Relaxed surfaces of Mn7C3 (Pnma)

Miller indices refer to the conventional cell with roughly a = 4.5 Å, b = 7.0 Å, c = 12.0 Å. A slab's termination, or an adsorbate's site, needn't be the most stable one. Unless it was free, the lattice is the bulk crystal's, which may come from another functional.

A (101) slab (24 C and 56 Mn atoms), relaxed in RPBE:
80
Lattice="6.8355 0 0 0 12.5915 0 0 0 22.8213" pbc="T T F"
Mn 1.709 7.265 7.406
C 0.21 6.163 7.945
C 3.208 6.163 7.945
C 3.508 0.114 8.05
C 6.745 0.114 8.05
Mn 5.127 6.069 7.954
Mn 1.709 12.19 8.05
Mn 1.709 9.439 8.102
Mn 3.667 4.114 8.304
Mn 6.586 4.114 8.304
Mn 3.839 8.064 8.408
Mn 6.415 8.064 8.408
Mn 3.821 10.786 8.395
Mn 6.432 10.786 8.395
C 1.709 3.37 8.653
Mn 0.513 1.779 8.812
Mn 2.905 1.779 8.812
Mn 1.709 5.302 8.892
C 5.127 9.422 8.913
Mn 5.127 0.318 8.958
C 1.709 10.914 9.416
C 5.127 4.587 9.522
Mn 1.709 7.595 9.769
Mn 5.127 2.672 9.925
Mn 3.803 6.133 9.988
Mn 6.45 6.133 9.988
Mn 0.443 9.622 10.263
Mn 2.975 9.622 10.263
Mn 0.439 12.213 10.298
Mn 2.979 12.213 10.298
Mn 0.522 3.678 10.475
Mn 2.896 3.678 10.475
Mn 5.127 10.855 10.469
C 3.581 1.587 10.607
C 6.672 1.587 10.607
Mn 5.127 8.167 10.589
C 0.176 7.762 11.039
C 3.242 7.762 11.039
Mn 1.709 1.577 11.26
Mn 5.127 0.558 11.401
Mn 1.709 5.666 11.421
Mn 5.127 4.646 11.562
C 3.594 11.054 11.782
C 6.659 11.054 11.782
C 0.164 4.637 12.215
C 3.254 4.637 12.215
Mn 1.709 10.648 12.232
Mn 3.94 2.546 12.347
Mn 6.313 2.546 12.347
Mn 1.709 7.96 12.352
Mn 3.856 6.602 12.523
Mn 6.397 6.602 12.523
Mn 3.861 9.193 12.558
Mn 6.393 9.193 12.558
Mn 0.386 0.091 12.834
Mn 3.032 0.091 12.834
Mn 1.709 3.551 12.896
Mn 5.127 11.22 13.052
C 1.709 1.637 13.3
C 5.127 7.901 13.406
Mn 5.127 0.922 13.929
Mn 1.709 5.906 13.863
C 1.709 9.393 13.908
Mn 3.931 4.445 14.01
Mn 6.323 4.445 14.01
C 5.127 2.853 14.169
Mn 0.403 8.029 14.426
Mn 3.014 8.029 14.426
Mn 0.421 10.752 14.413
Mn 2.997 10.752 14.413
Mn 0.249 2.109 14.517
Mn 3.169 2.109 14.517
Mn 5.127 9.376 14.719
C 0.09 6.11 14.772
C 3.327 6.11 14.772
Mn 5.127 6.625 14.771
C 3.628 0.06 14.876
C 6.625 0.06 14.876
Mn 1.709 0.155 14.867
Mn 5.127 11.55 15.415

A (101) slab with O added as an adsorbate (24 C, 56 Mn and 1 O atoms), relaxed in RPBE with the first 48 atoms held:
81
Lattice="6.8355 0 0 0 12.5915 0 0 0 22.8213" pbc="T T F"
Mn 1.709 7.265 6.156
Mn 5.127 6.069 6.704
C 0.21 6.163 6.695
C 3.208 6.163 6.695
C 3.508 0.114 6.8
C 6.745 0.114 6.8
Mn 1.709 12.19 6.8
Mn 1.709 9.439 6.852
Mn 3.667 4.114 7.054
Mn 6.586 4.114 7.054
Mn 3.821 10.786 7.145
Mn 6.432 10.786 7.145
Mn 3.839 8.064 7.158
Mn 6.415 8.064 7.158
C 1.709 3.37 7.403
Mn 0.513 1.779 7.562
Mn 2.905 1.779 7.562
Mn 1.709 5.302 7.642
Mn 5.127 0.318 7.708
C 5.127 9.422 7.663
C 1.709 10.914 8.166
C 5.127 4.587 8.272
Mn 1.709 7.595 8.519
Mn 5.127 2.672 8.675
Mn 3.803 6.133 8.738
Mn 6.45 6.133 8.738
Mn 0.443 9.622 9.013
Mn 2.975 9.622 9.013
Mn 0.439 12.213 9.048
Mn 2.979 12.213 9.048
Mn 0.522 3.678 9.225
Mn 2.896 3.678 9.225
Mn 5.127 10.855 9.219
Mn 5.127 8.167 9.339
C 3.581 1.587 9.357
C 6.672 1.587 9.357
C 0.176 7.762 9.789
C 3.242 7.762 9.789
Mn 1.709 1.577 10.01
Mn 5.127 0.558 10.151
Mn 1.709 5.666 10.171
Mn 5.127 4.646 10.312
C 3.594 11.054 10.532
C 6.659 11.054 10.532
C 0.164 4.637 10.965
C 3.254 4.637 10.965
Mn 1.709 10.648 10.982
Mn 1.709 7.96 11.102
Mn 3.944 2.552 11.087
Mn 6.31 2.552 11.087
Mn 3.862 6.601 11.268
Mn 6.391 6.601 11.268
Mn 3.888 9.195 11.291
Mn 6.365 9.195 11.291
Mn 0.38 0.093 11.572
Mn 3.037 0.093 11.572
Mn 1.709 3.552 11.641
Mn 5.127 11.225 11.824
C 1.709 1.637 12.048
C 5.127 7.908 12.233
Mn 1.709 5.908 12.612
Mn 5.127 0.948 12.69
C 1.709 9.367 12.653
Mn 3.918 4.441 12.764
Mn 6.336 4.441 12.764
C 5.127 2.871 12.922
Mn 0.453 10.76 13.117
Mn 2.965 10.76 13.117
Mn 0.373 8.022 13.156
Mn 3.045 8.022 13.156
Mn 0.248 2.121 13.259
Mn 3.17 2.121 13.259
C 0.103 6.101 13.54
C 3.314 6.101 13.54
Mn 5.127 6.545 13.521
C 3.646 0.044 13.608
C 6.607 0.044 13.608
Mn 1.709 0.171 13.601
Mn 5.127 9.378 13.58
Mn 5.127 11.555 14.235
O 5.127 10.122 15.234

A (101) slab with O added as an adsorbate (24 C, 56 Mn and 1 O atoms), relaxed in RPBE with the first 48 atoms held:
81
Lattice="6.8355 0 0 0 12.5915 0 0 0 22.8213" pbc="T T F"
Mn 1.709 7.265 6.156
Mn 5.127 6.069 6.704
C 0.21 6.163 6.695
C 3.208 6.163 6.695
C 3.508 0.114 6.8
C 6.745 0.114 6.8
Mn 1.709 12.19 6.8
Mn 1.709 9.439 6.852
Mn 3.667 4.114 7.054
Mn 6.586 4.114 7.054
Mn 3.821 10.786 7.145
Mn 6.432 10.786 7.145
Mn 3.839 8.064 7.158
Mn 6.415 8.064 7.158
C 1.709 3.37 7.403
Mn 0.513 1.779 7.562
Mn 2.905 1.779 7.562
Mn 1.709 5.302 7.642
Mn 5.127 0.318 7.708
C 5.127 9.422 7.663
C 1.709 10.914 8.166
C 5.127 4.587 8.272
Mn 1.709 7.595 8.519
Mn 5.127 2.672 8.675
Mn 3.803 6.133 8.738
Mn 6.45 6.133 8.738
Mn 0.443 9.622 9.013
Mn 2.975 9.622 9.013
Mn 0.439 12.213 9.048
Mn 2.979 12.213 9.048
Mn 0.522 3.678 9.225
Mn 2.896 3.678 9.225
Mn 5.127 10.855 9.219
Mn 5.127 8.167 9.339
C 3.581 1.587 9.357
C 6.672 1.587 9.357
C 0.176 7.762 9.789
C 3.242 7.762 9.789
Mn 1.709 1.577 10.01
Mn 5.127 0.558 10.151
Mn 1.709 5.666 10.171
Mn 5.127 4.646 10.312
C 3.594 11.054 10.532
C 6.659 11.054 10.532
C 0.164 4.637 10.965
C 3.254 4.637 10.965
Mn 1.709 10.648 10.982
Mn 1.709 7.96 11.102
Mn 3.938 2.549 11.098
Mn 6.309 2.558 11.08
Mn 3.869 6.597 11.258
Mn 6.396 6.612 11.274
Mn 3.863 9.199 11.261
Mn 6.398 9.193 11.345
Mn 0.393 0.072 11.601
Mn 3.04 0.088 11.586
Mn 1.703 3.557 11.634
Mn 5.136 11.224 11.797
C 1.729 1.637 12.041
C 5.107 7.901 12.183
Mn 1.732 5.903 12.609
C 1.745 9.4 12.633
Mn 5.105 0.928 12.708
Mn 3.934 4.443 12.76
Mn 6.332 4.448 12.756
C 5.135 2.856 12.902
Mn 0.27 2.128 13.243
Mn 0.475 7.992 13.177
Mn 3.065 8.028 13.152
Mn 3.013 10.801 13.168
Mn 3.159 2.146 13.274
Mn 0.384 10.68 13.269
C 6.624 0.105 13.544
C 0.11 6.091 13.532
C 3.336 6.104 13.535
Mn 5.143 6.587 13.515
Mn 5.126 9.343 13.523
Mn 1.716 0.16 13.6
C 3.617 0.133 13.719
Mn 5.114 11.571 14.17
O 6.174 10.175 14.824

A (101) slab with CO added as an adsorbate (25 C, 56 Mn and 1 O atoms), relaxed in RPBE with the first 48 atoms held:
82
Lattice="6.8355 0 0 0 12.5915 0 0 0 22.8213" pbc="T T F"
Mn 1.709 7.265 6.156
Mn 5.127 6.069 6.704
C 0.21 6.163 6.695
C 3.208 6.163 6.695
C 3.508 0.114 6.8
C 6.745 0.114 6.8
Mn 1.709 12.19 6.8
Mn 1.709 9.439 6.852
Mn 3.667 4.114 7.054
Mn 6.586 4.114 7.054
Mn 3.821 10.786 7.145
Mn 6.432 10.786 7.145
Mn 3.839 8.064 7.158
Mn 6.415 8.064 7.158
C 1.709 3.37 7.403
Mn 0.513 1.779 7.562
Mn 2.905 1.779 7.562
Mn 1.709 5.302 7.642
Mn 5.127 0.318 7.708
C 5.127 9.422 7.663
C 1.709 10.914 8.166
C 5.127 4.587 8.272
Mn 1.709 7.595 8.519
Mn 5.127 2.672 8.675
Mn 3.803 6.133 8.738
Mn 6.45 6.133 8.738
Mn 0.443 9.622 9.013
Mn 2.975 9.622 9.013
Mn 0.439 12.213 9.048
Mn 2.979 12.213 9.048
Mn 0.522 3.678 9.225
Mn 2.896 3.678 9.225
Mn 5.127 10.855 9.219
Mn 5.127 8.167 9.339
C 3.581 1.587 9.357
C 6.672 1.587 9.357
C 0.176 7.762 9.789
C 3.242 7.762 9.789
Mn 1.709 1.577 10.01
Mn 5.127 0.558 10.151
Mn 1.709 5.666 10.171
Mn 5.127 4.646 10.312
C 3.594 11.054 10.532
C 6.659 11.054 10.532
C 0.164 4.637 10.965
C 3.254 4.637 10.965
Mn 1.709 10.648 10.982
Mn 1.709 7.96 11.102
Mn 3.94 2.549 11.095
Mn 6.314 2.549 11.095
Mn 3.864 6.608 11.271
Mn 6.387 6.608 11.27
Mn 3.863 9.196 11.304
Mn 6.39 9.196 11.305
Mn 0.382 0.09 11.584
Mn 3.035 0.089 11.584
Mn 1.709 3.55 11.644
Mn 5.127 11.249 11.785
C 1.709 1.636 12.051
C 5.127 7.914 12.192
Mn 1.708 5.909 12.608
Mn 5.127 0.921 12.683
C 1.705 9.403 12.65
Mn 3.931 4.447 12.758
Mn 6.322 4.448 12.758
C 5.126 2.854 12.909
Mn 0.42 10.768 13.147
Mn 2.996 10.764 13.146
Mn 0.424 8.014 13.166
Mn 2.993 8.017 13.165
Mn 0.25 2.127 13.266
Mn 3.166 2.124 13.266
C 0.092 6.101 13.524
C 3.324 6.102 13.522
Mn 5.125 6.613 13.53
Mn 5.125 9.386 13.537
C 3.63 0.068 13.632
C 6.625 0.071 13.636
Mn 1.709 0.171 13.609
Mn 5.127 11.597 14.192
C 5.114 9.342 15.35
O 5.108 9.287 16.524

A (101) slab with H added as an adsorbate (24 C, 1 H and 56 Mn atoms), relaxed in RPBE with the first 48 atoms held:
81
Lattice="6.8355 0 0 0 12.5915 0 0 0 22.8213" pbc="T T F"
Mn 1.709 7.265 6.156
Mn 5.127 6.069 6.704
C 0.21 6.163 6.695
C 3.208 6.163 6.695
C 3.508 0.114 6.8
C 6.745 0.114 6.8
Mn 1.709 12.19 6.8
Mn 1.709 9.439 6.852
Mn 3.667 4.114 7.054
Mn 6.586 4.114 7.054
Mn 3.821 10.786 7.145
Mn 6.432 10.786 7.145
Mn 3.839 8.064 7.158
Mn 6.415 8.064 7.158
C 1.709 3.37 7.403
Mn 0.513 1.779 7.562
Mn 2.905 1.779 7.562
Mn 1.709 5.302 7.642
Mn 5.127 0.318 7.708
C 5.127 9.422 7.663
C 1.709 10.914 8.166
C 5.127 4.587 8.272
Mn 1.709 7.595 8.519
Mn 5.127 2.672 8.675
Mn 3.803 6.133 8.738
Mn 6.45 6.133 8.738
Mn 0.443 9.622 9.013
Mn 2.975 9.622 9.013
Mn 0.439 12.213 9.048
Mn 2.979 12.213 9.048
Mn 0.522 3.678 9.225
Mn 2.896 3.678 9.225
Mn 5.127 10.855 9.219
Mn 5.127 8.167 9.339
C 3.581 1.587 9.357
C 6.672 1.587 9.357
C 0.176 7.762 9.789
C 3.242 7.762 9.789
Mn 1.709 1.577 10.01
Mn 5.127 0.558 10.151
Mn 1.709 5.666 10.171
Mn 5.127 4.646 10.312
C 3.594 11.054 10.532
C 6.659 11.054 10.532
C 0.164 4.637 10.965
C 3.254 4.637 10.965
Mn 1.709 10.648 10.982
Mn 1.709 7.96 11.102
Mn 3.941 2.549 11.093
Mn 6.312 2.549 11.093
Mn 3.861 6.605 11.271
Mn 6.392 6.605 11.271
Mn 3.862 9.191 11.308
Mn 6.391 9.191 11.308
Mn 0.385 0.091 11.583
Mn 3.033 0.091 11.583
Mn 1.709 3.551 11.642
Mn 5.127 11.228 11.801
C 1.709 1.637 12.048
C 5.127 7.904 12.185
Mn 1.709 5.901 12.612
C 1.709 9.39 12.649
Mn 5.127 0.929 12.692
Mn 3.928 4.445 12.761
Mn 6.325 4.445 12.761
C 5.127 2.861 12.92
Mn 0.411 8.016 13.167
Mn 3.007 8.016 13.167
Mn 0.433 10.761 13.151
Mn 2.985 10.761 13.151
Mn 0.247 2.118 13.263
Mn 3.171 2.118 13.263
C 0.095 6.103 13.531
C 3.323 6.103 13.531
Mn 5.127 6.603 13.523
Mn 5.127 9.409 13.477
C 3.635 0.057 13.618
C 6.618 0.057 13.618
Mn 1.709 0.174 13.62
Mn 5.127 11.554 14.193
H 5.127 10.079 15.068

A (101) slab with H added as an adsorbate (24 C, 1 H and 56 Mn atoms), relaxed in RPBE with the first 48 atoms held:
81
Lattice="6.8355 0 0 0 12.5915 0 0 0 22.8213" pbc="T T F"
Mn 1.709 7.265 6.156
Mn 5.127 6.069 6.704
C 0.21 6.163 6.695
C 3.208 6.163 6.695
C 3.508 0.114 6.8
C 6.745 0.114 6.8
Mn 1.709 12.19 6.8
Mn 1.709 9.439 6.852
Mn 3.667 4.114 7.054
Mn 6.586 4.114 7.054
Mn 3.821 10.786 7.145
Mn 6.432 10.786 7.145
Mn 3.839 8.064 7.158
Mn 6.415 8.064 7.158
C 1.709 3.37 7.403
Mn 0.513 1.779 7.562
Mn 2.905 1.779 7.562
Mn 1.709 5.302 7.642
Mn 5.127 0.318 7.708
C 5.127 9.422 7.663
C 1.709 10.914 8.166
C 5.127 4.587 8.272
Mn 1.709 7.595 8.519
Mn 5.127 2.672 8.675
Mn 3.803 6.133 8.738
Mn 6.45 6.133 8.738
Mn 0.443 9.622 9.013
Mn 2.975 9.622 9.013
Mn 0.439 12.213 9.048
Mn 2.979 12.213 9.048
Mn 0.522 3.678 9.225
Mn 2.896 3.678 9.225
Mn 5.127 10.855 9.219
Mn 5.127 8.167 9.339
C 3.581 1.587 9.357
C 6.672 1.587 9.357
C 0.176 7.762 9.789
C 3.242 7.762 9.789
Mn 1.709 1.577 10.01
Mn 5.127 0.558 10.151
Mn 1.709 5.666 10.171
Mn 5.127 4.646 10.312
C 3.594 11.054 10.532
C 6.659 11.054 10.532
C 0.164 4.637 10.965
C 3.254 4.637 10.965
Mn 1.709 10.648 10.982
Mn 1.709 7.96 11.102
Mn 3.941 2.548 11.095
Mn 6.313 2.549 11.094
Mn 3.853 6.606 11.281
Mn 6.389 6.599 11.268
Mn 3.859 9.191 11.315
Mn 6.386 9.196 11.294
Mn 0.38 0.091 11.583
Mn 3.027 0.084 11.588
Mn 1.71 3.552 11.646
Mn 5.122 11.221 11.806
C 1.703 1.636 12.049
C 5.138 7.901 12.162
Mn 1.698 5.914 12.612
C 1.673 9.392 12.605
Mn 5.123 0.925 12.677
Mn 3.927 4.447 12.758
Mn 6.322 4.445 12.762
C 5.119 2.858 12.921
Mn 0.376 8.029 13.169
Mn 2.988 8.045 13.206
Mn 2.983 10.723 13.194
Mn 0.412 10.761 13.161
Mn 0.243 2.116 13.265
Mn 3.164 2.109 13.264
C 0.086 6.107 13.53
C 3.321 6.118 13.508
Mn 5.123 6.622 13.527
Mn 5.134 9.382 13.48
C 3.626 0.051 13.61
C 6.621 0.064 13.637
Mn 1.704 0.16 13.613
Mn 5.135 11.568 14.17
H 3.634 9.47 14.356

A (101) slab with H added as an adsorbate (24 C, 1 H and 56 Mn atoms), relaxed in RPBE with the first 48 atoms held:
81
Lattice="6.8355 0 0 0 12.5915 0 0 0 22.8213" pbc="T T F"
Mn 1.709 7.265 6.156
Mn 5.127 6.069 6.704
C 0.21 6.163 6.695
C 3.208 6.163 6.695
C 3.508 0.114 6.8
C 6.745 0.114 6.8
Mn 1.709 12.19 6.8
Mn 1.709 9.439 6.852
Mn 3.667 4.114 7.054
Mn 6.586 4.114 7.054
Mn 3.821 10.786 7.145
Mn 6.432 10.786 7.145
Mn 3.839 8.064 7.158
Mn 6.415 8.064 7.158
C 1.709 3.37 7.403
Mn 0.513 1.779 7.562
Mn 2.905 1.779 7.562
Mn 1.709 5.302 7.642
Mn 5.127 0.318 7.708
C 5.127 9.422 7.663
C 1.709 10.914 8.166
C 5.127 4.587 8.272
Mn 1.709 7.595 8.519
Mn 5.127 2.672 8.675
Mn 3.803 6.133 8.738
Mn 6.45 6.133 8.738
Mn 0.443 9.622 9.013
Mn 2.975 9.622 9.013
Mn 0.439 12.213 9.048
Mn 2.979 12.213 9.048
Mn 0.522 3.678 9.225
Mn 2.896 3.678 9.225
Mn 5.127 10.855 9.219
Mn 5.127 8.167 9.339
C 3.581 1.587 9.357
C 6.672 1.587 9.357
C 0.176 7.762 9.789
C 3.242 7.762 9.789
Mn 1.709 1.577 10.01
Mn 5.127 0.558 10.151
Mn 1.709 5.666 10.171
Mn 5.127 4.646 10.312
C 3.594 11.054 10.532
C 6.659 11.054 10.532
C 0.164 4.637 10.965
C 3.254 4.637 10.965
Mn 1.709 10.648 10.982
Mn 1.709 7.96 11.102
Mn 3.936 2.549 11.093
Mn 6.31 2.548 11.094
Mn 6.369 6.603 11.215
Mn 3.836 6.589 11.296
Mn 3.873 9.179 11.303
Mn 6.386 9.196 11.3
Mn 0.383 0.086 11.582
Mn 3.028 0.09 11.582
Mn 1.702 3.555 11.65
Mn 5.122 11.217 11.806
C 1.707 1.635 12.05
C 5.176 7.881 12.202
Mn 1.648 5.936 12.627
Mn 5.122 0.934 12.683
C 1.672 9.368 12.676
Mn 3.92 4.439 12.755
Mn 6.34 4.463 12.776
C 5.137 2.876 12.908
Mn 0.372 7.98 13.165
Mn 3.025 8.035 13.167
Mn 0.41 10.745 13.167
Mn 2.985 10.73 13.157
Mn 0.253 2.111 13.266
Mn 3.164 2.103 13.264
C 3.315 6.122 13.483
Mn 5.15 6.542 13.499
Mn 5.104 9.39 13.47
Mn 1.702 0.148 13.615
C 3.62 0.053 13.616
C 6.617 0.061 13.624
C 0.157 6.026 13.918
Mn 5.114 11.553 14.163
H 0.421 5.886 14.986

A (101) slab with N added as an adsorbate (24 C, 56 Mn and 1 N atoms), relaxed in RPBE with the first 48 atoms held:
81
Lattice="6.8355 0 0 0 12.5915 0 0 0 22.8213" pbc="T T F"
Mn 1.709 7.265 6.156
Mn 5.127 6.069 6.704
C 0.21 6.163 6.695
C 3.208 6.163 6.695
C 3.508 0.114 6.8
C 6.745 0.114 6.8
Mn 1.709 12.19 6.8
Mn 1.709 9.439 6.852
Mn 3.667 4.114 7.054
Mn 6.586 4.114 7.054
Mn 3.821 10.786 7.145
Mn 6.432 10.786 7.145
Mn 3.839 8.064 7.158
Mn 6.415 8.064 7.158
C 1.709 3.37 7.403
Mn 0.513 1.779 7.562
Mn 2.905 1.779 7.562
Mn 1.709 5.302 7.642
Mn 5.127 0.318 7.708
C 5.127 9.422 7.663
C 1.709 10.914 8.166
C 5.127 4.587 8.272
Mn 1.709 7.595 8.519
Mn 5.127 2.672 8.675
Mn 3.803 6.133 8.738
Mn 6.45 6.133 8.738
Mn 0.443 9.622 9.013
Mn 2.975 9.622 9.013
Mn 0.439 12.213 9.048
Mn 2.979 12.213 9.048
Mn 0.522 3.678 9.225
Mn 2.896 3.678 9.225
Mn 5.127 10.855 9.219
Mn 5.127 8.167 9.339
C 3.581 1.587 9.357
C 6.672 1.587 9.357
C 0.176 7.762 9.789
C 3.242 7.762 9.789
Mn 1.709 1.577 10.01
Mn 5.127 0.558 10.151
Mn 1.709 5.666 10.171
Mn 5.127 4.646 10.312
C 3.594 11.054 10.532
C 6.659 11.054 10.532
C 0.164 4.637 10.965
C 3.254 4.637 10.965
Mn 1.709 10.648 10.982
Mn 1.709 7.96 11.102
Mn 3.939 2.547 11.093
Mn 6.305 2.559 11.082
Mn 3.855 6.593 11.269
Mn 6.396 6.608 11.277
Mn 3.834 9.185 11.297
Mn 6.382 9.191 11.267
Mn 0.402 0.08 11.594
Mn 3.054 0.09 11.592
Mn 1.701 3.553 11.643
Mn 5.137 11.23 11.783
C 1.747 1.64 12.047
C 5.121 7.893 12.14
Mn 1.7 5.921 12.612
C 1.774 9.401 12.568
Mn 5.121 0.91 12.721
Mn 3.926 4.443 12.764
Mn 6.324 4.455 12.755
C 5.148 2.86 12.917
Mn 0.271 2.124 13.244
Mn 2.994 7.998 13.189
Mn 0.425 8.073 13.203
Mn 3.08 10.763 13.161
Mn 3.198 2.153 13.269
Mn 0.556 10.759 13.282
C 0.082 6.133 13.507
C 3.317 6.087 13.543
Mn 5.112 6.613 13.513
Mn 5.005 9.302 13.48
C 6.65 0.101 13.562
Mn 1.746 0.204 13.613
C 3.648 0.066 13.703
Mn 5.2 11.532 14.176
N 6.308 9.961 14.491

A (101) slab with N added as an adsorbate (24 C, 56 Mn and 1 N atoms), relaxed in RPBE with the first 48 atoms held:
81
Lattice="6.8355 0 0 0 12.5915 0 0 0 22.8213" pbc="T T F"
Mn 1.709 7.265 6.156
Mn 5.127 6.069 6.704
C 0.21 6.163 6.695
C 3.208 6.163 6.695
C 3.508 0.114 6.8
C 6.745 0.114 6.8
Mn 1.709 12.19 6.8
Mn 1.709 9.439 6.852
Mn 3.667 4.114 7.054
Mn 6.586 4.114 7.054
Mn 3.821 10.786 7.145
Mn 6.432 10.786 7.145
Mn 3.839 8.064 7.158
Mn 6.415 8.064 7.158
C 1.709 3.37 7.403
Mn 0.513 1.779 7.562
Mn 2.905 1.779 7.562
Mn 1.709 5.302 7.642
Mn 5.127 0.318 7.708
C 5.127 9.422 7.663
C 1.709 10.914 8.166
C 5.127 4.587 8.272
Mn 1.709 7.595 8.519
Mn 5.127 2.672 8.675
Mn 3.803 6.133 8.738
Mn 6.45 6.133 8.738
Mn 0.443 9.622 9.013
Mn 2.975 9.622 9.013
Mn 0.439 12.213 9.048
Mn 2.979 12.213 9.048
Mn 0.522 3.678 9.225
Mn 2.896 3.678 9.225
Mn 5.127 10.855 9.219
Mn 5.127 8.167 9.339
C 3.581 1.587 9.357
C 6.672 1.587 9.357
C 0.176 7.762 9.789
C 3.242 7.762 9.789
Mn 1.709 1.577 10.01
Mn 5.127 0.558 10.151
Mn 1.709 5.666 10.171
Mn 5.127 4.646 10.312
C 3.594 11.054 10.532
C 6.659 11.054 10.532
C 0.164 4.637 10.965
C 3.254 4.637 10.965
Mn 1.709 10.648 10.982
Mn 1.709 7.96 11.102
Mn 3.934 2.538 11.107
Mn 6.319 2.539 11.108
Mn 3.859 6.596 11.27
Mn 6.394 6.596 11.27
Mn 3.869 9.186 11.297
Mn 6.384 9.186 11.296
Mn 0.428 0.087 11.639
Mn 2.99 0.087 11.639
Mn 1.709 3.607 11.62
Mn 5.127 11.208 11.809
C 1.709 1.684 11.941
C 5.126 7.89 12.159
Mn 1.709 5.902 12.614
C 1.709 9.365 12.629
Mn 5.127 0.912 12.675
Mn 3.94 4.442 12.756
Mn 6.313 4.443 12.757
C 5.127 2.812 12.912
Mn 0.39 8.021 13.171
Mn 3.028 8.021 13.171
Mn 0.431 10.707 13.177
Mn 2.986 10.706 13.177
Mn 0.345 2.048 13.363
Mn 3.074 2.048 13.363
C 0.093 6.097 13.528
C 3.324 6.096 13.527
Mn 5.126 6.604 13.518
Mn 5.126 9.372 13.474
C 3.64 12.589 13.558
C 6.613 12.589 13.558
Mn 1.709 0.085 13.908
Mn 5.127 11.516 14.178
N 1.71 1.898 14.527

A (101) slab with C added as an adsorbate (25 C and 56 Mn atoms), relaxed in RPBE with the first 48 atoms held:
81
Lattice="6.8355 0 0 0 12.5915 0 0 0 22.8213" pbc="T T F"
Mn 1.709 7.265 6.156
Mn 5.127 6.069 6.704
C 0.21 6.163 6.695
C 3.208 6.163 6.695
C 3.508 0.114 6.8
C 6.745 0.114 6.8
Mn 1.709 12.19 6.8
Mn 1.709 9.439 6.852
Mn 3.667 4.114 7.054
Mn 6.586 4.114 7.054
Mn 3.821 10.786 7.145
Mn 6.432 10.786 7.145
Mn 3.839 8.064 7.158
Mn 6.415 8.064 7.158
C 1.709 3.37 7.403
Mn 0.513 1.779 7.562
Mn 2.905 1.779 7.562
Mn 1.709 5.302 7.642
Mn 5.127 0.318 7.708
C 5.127 9.422 7.663
C 1.709 10.914 8.166
C 5.127 4.587 8.272
Mn 1.709 7.595 8.519
Mn 5.127 2.672 8.675
Mn 3.803 6.133 8.738
Mn 6.45 6.133 8.738
Mn 0.443 9.622 9.013
Mn 2.975 9.622 9.013
Mn 0.439 12.213 9.048
Mn 2.979 12.213 9.048
Mn 0.522 3.678 9.225
Mn 2.896 3.678 9.225
Mn 5.127 10.855 9.219
Mn 5.127 8.167 9.339
C 3.581 1.587 9.357
C 6.672 1.587 9.357
C 0.176 7.762 9.789
C 3.242 7.762 9.789
Mn 1.709 1.577 10.01
Mn 5.127 0.558 10.151
Mn 1.709 5.666 10.171
Mn 5.127 4.646 10.312
C 3.594 11.054 10.532
C 6.659 11.054 10.532
C 0.164 4.637 10.965
C 3.254 4.637 10.965
Mn 1.709 10.648 10.982
Mn 1.709 7.96 11.102
Mn 3.95 2.527 11.111
Mn 6.303 2.527 11.111
Mn 3.828 6.588 11.314
Mn 6.426 6.588 11.314
Mn 3.858 9.19 11.3
Mn 6.395 9.19 11.3
Mn 0.378 0.086 11.602
Mn 3.04 0.086 11.602
Mn 1.709 3.543 11.586
Mn 5.127 11.213 11.812
C 1.709 1.575 11.948
C 5.127 7.907 12.127
Mn 5.127 0.949 12.709
C 1.709 9.395 12.652
Mn 3.852 4.426 12.801
Mn 6.401 4.426 12.801
Mn 1.709 5.732 12.751
C 5.126 2.861 12.867
Mn 0.392 8.047 13.186
Mn 3.026 8.047 13.186
Mn 0.411 10.746 13.163
Mn 3.006 10.746 13.163
Mn 2.98 2.15 13.287
Mn 0.437 2.15 13.287
C 1.71 3.737 13.459
C 0.081 6.176 13.521
C 3.337 6.176 13.521
Mn 5.127 6.661 13.517
Mn 5.127 9.365 13.454
C 3.628 0.103 13.627
C 6.625 0.103 13.627
Mn 1.709 0.08 13.667
Mn 5.127 11.574 14.164

A (101) slab with C added as an adsorbate (25 C and 56 Mn atoms), relaxed in RPBE with the first 48 atoms held:
81
Lattice="6.8355 0 0 0 12.5915 0 0 0 22.8213" pbc="T T F"
Mn 1.709 7.265 6.156
Mn 5.127 6.069 6.704
C 0.21 6.163 6.695
C 3.208 6.163 6.695
C 3.508 0.114 6.8
C 6.745 0.114 6.8
Mn 1.709 12.19 6.8
Mn 1.709 9.439 6.852
Mn 3.667 4.114 7.054
Mn 6.586 4.114 7.054
Mn 3.821 10.786 7.145
Mn 6.432 10.786 7.145
Mn 3.839 8.064 7.158
Mn 6.415 8.064 7.158
C 1.709 3.37 7.403
Mn 0.513 1.779 7.562
Mn 2.905 1.779 7.562
Mn 1.709 5.302 7.642
Mn 5.127 0.318 7.708
C 5.127 9.422 7.663
C 1.709 10.914 8.166
C 5.127 4.587 8.272
Mn 1.709 7.595 8.519
Mn 5.127 2.672 8.675
Mn 3.803 6.133 8.738
Mn 6.45 6.133 8.738
Mn 0.443 9.622 9.013
Mn 2.975 9.622 9.013
Mn 0.439 12.213 9.048
Mn 2.979 12.213 9.048
Mn 0.522 3.678 9.225
Mn 2.896 3.678 9.225
Mn 5.127 10.855 9.219
Mn 5.127 8.167 9.339
C 3.581 1.587 9.357
C 6.672 1.587 9.357
C 0.176 7.762 9.789
C 3.242 7.762 9.789
Mn 1.709 1.577 10.01
Mn 5.127 0.558 10.151
Mn 1.709 5.666 10.171
Mn 5.127 4.646 10.312
C 3.594 11.054 10.532
C 6.659 11.054 10.532
C 0.164 4.637 10.965
C 3.254 4.637 10.965
Mn 1.709 10.648 10.982
Mn 1.709 7.96 11.102
Mn 3.94 2.543 11.093
Mn 6.305 2.554 11.088
Mn 3.843 6.587 11.28
Mn 6.401 6.609 11.283
Mn 3.817 9.186 11.291
Mn 6.387 9.197 11.28
Mn 0.408 0.084 11.591
Mn 3.061 0.09 11.595
Mn 1.7 3.551 11.646
Mn 5.142 11.232 11.785
C 1.76 1.641 12.054
C 5.116 7.889 12.081
C 1.786 9.398 12.531
Mn 1.688 5.913 12.616
Mn 5.142 0.898 12.731
Mn 3.935 4.442 12.763
Mn 6.319 4.466 12.752
C 5.166 2.858 12.939
Mn 2.978 8 13.207
Mn 0.618 10.781 13.249
Mn 3.09 10.761 13.167
Mn 0.275 2.111 13.253
Mn 3.231 2.142 13.272
Mn 0.406 8.163 13.293
Mn 4.946 9.266 13.434
C 3.319 6.085 13.525
C 0.075 6.178 13.48
Mn 5.103 6.664 13.512
C 6.671 0.06 13.57
Mn 1.773 0.23 13.626
C 3.684 0.025 13.697
Mn 5.246 11.466 14.185
C 6.405 9.773 14.382
